Relaxed structures: I4/mmm MoSi2(101) on Pnma LaAsTe(001)

5 cells of MoSi2(101) on 2 of LaAsTe(001), with [10-1] along [010]; the film is strained by −0.9% and −1.2% in the plane and +0.6% along its normal. The learned potential PET-MAD placed the film on the substrate, for up to three pairs of terminations. DFT then relaxed up to 6 Å on each side of the interface, with the rest of the substrate held and the rest of the film rigid, and the same atoms of each slab alone.

The strained slab of I4/mmm MoSi2(101) alone (20 Mo and 40 Si atoms), relaxed in r2SCAN+rVV10:
60
Lattice="-8.3667 0 0 -4.1834 -7.8981 0 0 0 24" pbc="T T F"
Si -5.62 -7.168 6.678
Si -9.803 -5.588 6.678
Si -5.62 -4.009 6.678
Si -1.437 -2.429 6.678
Si -5.62 -0.849 6.678
Mo -8.05 -7.157 7.594
Mo -3.867 -5.578 7.594
Mo -8.05 -3.998 7.595
Mo -3.867 -2.419 7.595
Mo -8.05 -0.839 7.595
Si -10.479 -7.158 8.501
Si -6.296 -5.578 8.501
Si -10.479 -3.999 8.501
Si -6.295 -2.419 8.501
Si -2.112 -0.839 8.501
Si -4.494 -7.161 9.494
Si -8.678 -5.581 9.494
Si -4.494 -4.001 9.494
Si -8.678 -2.422 9.494
Si -4.494 -0.842 9.494
Mo -6.886 -7.157 10.521
Mo -11.069 -5.577 10.521
Mo -6.886 -3.997 10.521
Mo -2.702 -2.418 10.521
Mo -6.886 -0.838 10.521
Si -9.279 -7.157 11.5
Si -5.095 -5.577 11.5
Si -9.279 -3.998 11.5
Si -5.095 -2.418 11.5
Si -0.912 -0.838 11.5
Si -11.661 -7.155 12.492
Si -7.477 -5.576 12.492
Si -3.294 -3.996 12.492
Si -7.477 -2.417 12.492
Si -3.294 -0.837 12.492
Mo -5.688 -7.156 13.466
Mo -9.871 -5.576 13.466
Mo -5.688 -3.997 13.466
Mo -1.505 -2.417 13.466
Mo -5.688 -0.837 13.466
Si -8.091 -7.154 14.49
Si -3.907 -5.574 14.49
Si -8.091 -3.995 14.49
Si -3.907 -2.415 14.49
Si -8.091 -0.835 14.49
Si -10.482 -7.157 15.475
Si -6.299 -5.577 15.475
Si -10.482 -3.997 15.475
Si -6.299 -2.418 15.475
Si -2.115 -0.838 15.475
Mo -4.539 -7.157 16.379
Mo -8.722 -5.577 16.379
Mo -4.539 -3.997 16.379
Mo -8.722 -2.418 16.379
Mo -4.539 -0.838 16.379
Si -6.94 -7.156 17.306
Si -11.123 -5.577 17.306
Si -6.94 -3.997 17.306
Si -2.757 -2.417 17.306
Si -6.94 -0.838 17.306
